Relaxed structures: I-42m Ag2BaGeS4(100) on R-3m NaTmS2(0001)

1 cell of Ag2BaGeS4(100) on 4 of NaTmS2(0001), with [010] along [1-100]; the film is strained by −0.9% and −2.6% in the plane and +2.1% along its normal. The learned potential PET-MAD placed the film on the substrate, for up to three pairs of terminations. DFT then relaxed up to 6 Å on each side of the interface, with the rest of the substrate held and the rest of the film rigid, and the same atoms of each slab alone.

The interface (14 Ag, 7 Ba, 7 Ge, 12 Na, 52 S and 12 Tm atoms), relaxed in r2SCAN+rVV10:
104
Lattice="-5.844 -3.374 0 3.896 -6.7481 0 0 0 57.6" pbc="T T F"
Na -0.026 -6.763 6.568
Na -1.974 -3.389 6.568
S -0.004 -4.501 7.941
S -1.952 -1.127 7.941
S -1.95 -7.872 7.992
S -3.898 -4.498 7.992
Tm -0.022 -9.009 9.528
Tm -1.97 -5.635 9.528
Tm 1.961 -5.617 9.484
Tm 0.013 -2.243 9.484
S 3.878 -6.758 11.045
S 0.016 -6.737 11.039
S -1.932 -3.363 11.039
S 1.93 -3.384 11.045
Na -1.948 -7.873 12.825
Na -3.896 -4.499 12.825
Na 0 -4.499 12.825
Na -1.948 -1.125 12.825
S -1.948 -5.623 14.609
S 1.948 -5.623 14.609
S -3.896 -2.249 14.609
S 0 -2.249 14.609
Tm 0 -6.748 16.1
Tm -1.948 -3.374 16.1
Tm 1.948 -3.374 16.1
Tm 0 0 16.1
S -1.948 -7.873 17.59
S -3.896 -4.499 17.59
S 0 -4.499 17.59
S -1.948 -1.125 17.59
Na -1.948 -5.623 19.375
Na 1.948 -5.623 19.375
Na -3.896 -2.249 19.375
Na 0 -2.249 19.375
S -1.949 -10.113 21.185
S -0.015 -6.752 21.19
S -3.885 -6.745 21.177
S -1.975 -3.384 21.187
Tm -1.973 -7.88 22.688
Tm -3.93 -4.52 22.696
Tm 0.007 -4.481 22.664
Tm -1.936 -1.12 22.668
S -0.016 -2.262 24.122
S -0.025 -9.01 24.166
S -1.945 -5.625 24.201
S 1.942 -5.597 24.193
Na 0.027 -6.796 25.55
Na -1.979 -3.326 25.648
S -3.824 -5.273 27.224
S -1.535 -0.982 27.306
Ba 2.273 -4.791 28.468
Ge 0.275 -1.466 28.51
Ag 0.617 -8.616 28.749
Ag -2.073 -4.494 28.738
S -0.232 -3.261 29.798
S -5.089 -3.083 29.852
S 1.03 -6.907 30.831
S -2.462 -6.114 30.841
Ge -0.709 -6.512 32.143
Ag 3.003 -6.169 32.124
Ag 1.404 -3.482 32.113
Ba -2.66 -3.136 32.182
S -1.226 -8.217 33.465
S -0.206 -4.797 33.457
S -3.856 -5.248 34.314
S -1.467 -1.024 34.306
Ag 0.295 -8.236 35.62
Ag -1.708 -4.784 35.616
Ba 2.202 -4.824 35.633
Ge 0.258 -1.449 35.629
S -0.252 -3.156 36.945
S -5.076 -3.11 36.936
S 1.014 -6.935 37.794
S -2.441 -6.085 37.786
Ge -0.716 -6.51 39.109
Ag 3.162 -6.471 39.096
Ag 1.269 -3.175 39.1
Ba -2.668 -3.137 39.113
S -1.226 -8.217 40.424
S -0.206 -4.797 40.416
S -3.856 -5.248 41.273
S -1.467 -1.024 41.265
Ag 0.295 -8.236 42.579
Ag -1.708 -4.784 42.576
Ba 2.202 -4.824 42.592
Ge 0.258 -1.449 42.588
S -0.252 -3.156 43.904
S -5.076 -3.11 43.895
S -2.441 -6.085 44.745
S 1.014 -6.935 44.753
Ge -0.716 -6.508 46.076
Ag 2.969 -6.179 46.084
Ag 1.455 -3.471 46.086
Ba -2.666 -3.136 46.062
S -1.226 -8.229 47.371
S -0.203 -4.785 47.371
S -3.801 -5.21 48.391
S -1.525 -1.062 48.39
Ba 2.209 -4.825 49.524
Ag 0.416 -8.719 49.567
Ag -1.841 -4.298 49.567
Ge 0.26 -1.45 49.733
S -0.136 -3.248 50.957
S -5.179 -3.026 50.959

The strained slab of I-42m Ag2BaGeS4(100) alone (14 Ag, 7 Ba, 7 Ge and 28 S atoms), relaxed in r2SCAN+rVV10:
56
Lattice="-5.844 -3.374 0 3.896 -6.7481 0 0 0 38.4" pbc="T T F"
S -3.854 -5.38 7.348
S -1.518 -0.897 7.352
Ge 0.237 -1.454 8.577
Ag 0.618 -8.597 8.746
Ag -2.091 -4.433 8.742
Ba 2.196 -4.823 8.792
S -0.318 -3.193 9.916
S -5.044 -3.094 9.921
S 1.011 -6.936 10.934
S -2.472 -6.088 10.935
Ge -0.731 -6.513 12.234
Ag 2.989 -6.177 12.218
Ag 1.403 -3.472 12.223
Ba -2.678 -3.135 12.249
S -0.22 -4.8 13.55
S -1.24 -8.221 13.558
S -3.87 -5.252 14.407
S -1.481 -1.027 14.399
Ag 0.281 -8.239 15.713
Ag -1.722 -4.787 15.709
Ba 2.188 -4.827 15.726
Ge 0.244 -1.452 15.722
S -0.266 -3.16 17.038
S -5.09 -3.113 17.029
S 1 -6.939 17.887
S -2.455 -6.088 17.879
Ge -0.73 -6.513 19.202
Ag 3.148 -6.474 19.189
Ag 1.255 -3.178 19.193
Ba -2.682 -3.14 19.206
S -1.24 -8.221 20.517
S -0.22 -4.8 20.509
S -3.87 -5.252 21.366
S -1.481 -1.027 21.358
Ag 0.281 -8.239 22.672
Ag -1.722 -4.787 22.669
Ba 2.188 -4.827 22.685
Ge 0.244 -1.452 22.681
S -0.266 -3.16 23.997
S -5.09 -3.113 23.988
S 1 -6.939 24.846
S -2.455 -6.088 24.838
Ge -0.73 -6.512 26.169
Ag 2.955 -6.182 26.177
Ag 1.441 -3.474 26.179
Ba -2.68 -3.139 26.155
S -1.24 -8.232 27.464
S -0.218 -4.788 27.464
S -3.814 -5.213 28.484
S -1.539 -1.065 28.483
Ba 2.195 -4.828 29.617
Ag 0.402 -8.722 29.66
Ag -1.855 -4.301 29.66
Ge 0.246 -1.453 29.826
S -0.15 -3.252 31.05
S -5.193 -3.03 31.052
